Relaxed structures from a DFT study of the aqueous cleavage of the Si-O bond of Si(OSi(OH)3)F2-OSi(OH)3 (a cluster model of SiO2) by water; 3 further explicit waters

They can include metastable forms and fragments. Learned potentials proposed many of the starting structures.

The reactants' complex (2 F, 14 H, 12 O and 3 Si atoms, singlet), relaxed in B3LYP-D4 in a continuum of water:
31
pbc="F F F"
O 1.025 1.724 -2.469
Si 1.743 1.01 -1.204
O 1.735 -0.619 -1.267
O 3.318 1.41 -1.127
O 0.965 1.495 0.163
Si 0.686 1.492 1.731
F -0.038 2.859 2.116
F 2.067 1.517 2.532
O -0.192 0.273 2.258
Si -1.034 -1.127 2.049
O -0.017 -2.383 2.067
O -2.133 -1.274 3.246
O -1.848 -1.047 0.643
O 2.401 -1.985 1.053
O -0.696 -1.586 -1.761
O -2.801 1.232 -0.263
O -1.516 0.865 -2.678
H 0.069 1.507 -2.633
H 0.869 -1.066 -1.486
H 3.573 2.334 -0.988
H 0.903 -2.258 1.692
H -1.825 -1.401 4.157
H -2.247 -0.168 0.358
H 2.915 -1.38 1.609
H 2.252 -1.498 0.21
H -0.844 -2.477 -2.114
H -1.144 -1.552 -0.88
H -2.375 1.241 -1.153
H -2.474 2.023 0.191
H -1.341 -0.097 -2.536
H -1.998 0.935 -3.516

The products' complex (2 F, 14 H, 12 O and 3 Si atoms, singlet), relaxed in B3LYP-D4 in a continuum of water:
31
pbc="F F F"
O 0.474 -2.449 2.975
Si 0.321 -1.395 1.742
O 1.647 -0.467 1.516
O -0.071 -2.206 0.392
O -0.858 -0.379 2.235
Si -2.097 0.614 2.103
F -1.873 1.816 3.131
F -3.426 -0.109 2.608
O -0.313 1.788 -0.838
Si 0.144 0.781 -2.051
O 1.753 0.63 -2.168
O -0.452 1.496 -3.397
O -0.511 -0.708 -1.819
O -3.14 -0.704 -1.406
O 3.185 -1.065 -0.597
O 1.262 2.239 1.196
O -2.398 1.161 0.625
H 1.131 -3.159 2.911
H 2.273 -0.716 0.786
H -0.178 -1.698 -0.452
H 2.26 -0.005 -1.605
H -0.382 1.024 -4.24
H -1.509 -0.747 -1.748
H -3.685 -0.342 -2.123
H -3.147 -0.02 -0.706
H 3.146 -1.998 -0.867
H 4.131 -0.851 -0.542
H 1.5 1.303 1.398
H 2.101 2.688 1.013
H -1.634 1.455 0.04
H 0.346 2.023 -0.113

An intermediate (2 F, 14 H, 12 O and 3 Si atoms, singlet), relaxed in B3LYP-D4 in a continuum of water:
31
pbc="F F F"
O -1.254 3.103 -0.181
Si -1.404 1.845 -1.204
O -2.111 2.341 -2.587
O -2.375 0.721 -0.514
O 0.071 1.205 -1.48
Si 0.951 -0.169 -1.367
F 2.352 -0.346 -2.158
F 0.118 -0.965 -2.602
O 0.571 -1.285 -0.239
Si -0.214 -1.665 1.135
O -0.98 -0.321 1.708
O 0.83 -2.179 2.267
O -1.277 -2.867 0.833
O 0.478 2.058 1.695
O 3.241 -0.975 1.627
O -2.37 -1.793 -1.538
O 2.045 0.772 -0.062
H -0.65 2.938 0.581
H -1.654 2.981 -3.154
H -2.519 -0.15 -0.965
H -1.648 0.072 1.104
H 1.743 -1.815 2.184
H -1.817 -2.713 0.027
H -0.018 1.265 2
H 0.865 2.466 2.485
H 3.764 -0.563 2.334
H 3.848 -1.6 1.197
H -1.601 -1.732 -2.137
H -3.101 -2.134 -2.077
H 2.59 0.167 0.511
H 1.527 1.338 0.579

An intermediate (2 F, 14 H, 12 O and 3 Si atoms, singlet), relaxed in B3LYP-D4 in a continuum of water:
31
pbc="F F F"
O 1.763 -0.498 -1.089
Si 0.719 -0.083 -2.294
O 0.675 1.54 -2.445
O 1.308 -0.56 -3.744
O -0.727 -0.739 -2.004
Si -1.9 -1.053 -0.871
F -2.452 0.622 -0.939
F -1.462 -2.695 -0.767
O -1.43 -0.772 0.711
Si -0.464 -1.37 1.841
O -0.146 -0.094 2.837
O -1.096 -2.53 2.795
O 0.902 -1.889 1.079
O -0.827 2.602 -0.366
O 2.829 1.472 0.46
O 0.695 2.125 1.643
O -3.432 -1.53 -1.32
H 1.46 -1.085 -0.354
H 0.201 2.044 -1.744
H 1.533 -1.495 -3.864
H 0.295 -0.244 3.688
H -1.257 -3.413 2.428
H 1.615 -2.303 1.589
H -1.246 3.475 -0.411
H -1.543 1.931 -0.5
H 2.536 0.743 -0.145
H 1.601 1.859 1.196
H 0.04 2.33 0.88
H 0.356 1.319 2.134
H 3.493 1.077 1.046
H -4.038 -0.79 -1.471

An intermediate (2 F, 14 H, 12 O and 3 Si atoms, singlet), relaxed in B3LYP-D4 in a continuum of water:
31
pbc="F F F"
O -0.357 -2.179 3.27
Si -0.169 -1.151 2.017
O 0.931 -0.086 2.565
O 0.367 -1.974 0.703
O -1.573 -0.423 1.641
Si -2.478 0.686 0.875
F -3.805 0.561 1.863
F -2.184 2.224 1.288
O -0.933 1 -0.4
Si -0.721 0.402 -1.942
O -1.908 0.872 -2.947
O -0.699 -1.222 -1.679
O 0.644 0.976 -2.581
O 2.825 0.839 -1.045
O 3.035 -1.627 -0.005
O 1.166 1.948 0.752
O -3.269 0.322 -0.521
H -0.886 -2.98 3.14
H 1.102 0.711 2.01
H -0.05 -1.79 -0.174
H -2.8 0.753 -2.576
H -0.598 -1.833 -2.425
H 1.503 0.896 -2.082
H 2.982 -0.084 -0.699
H 3.679 1.167 -1.366
H 2.107 -1.823 0.263
H 3.263 -2.317 -0.647
H 1.91 1.698 0.143
H 1.253 2.894 0.947
H -0.141 1.479 0.029
H -4.196 0.061 -0.418
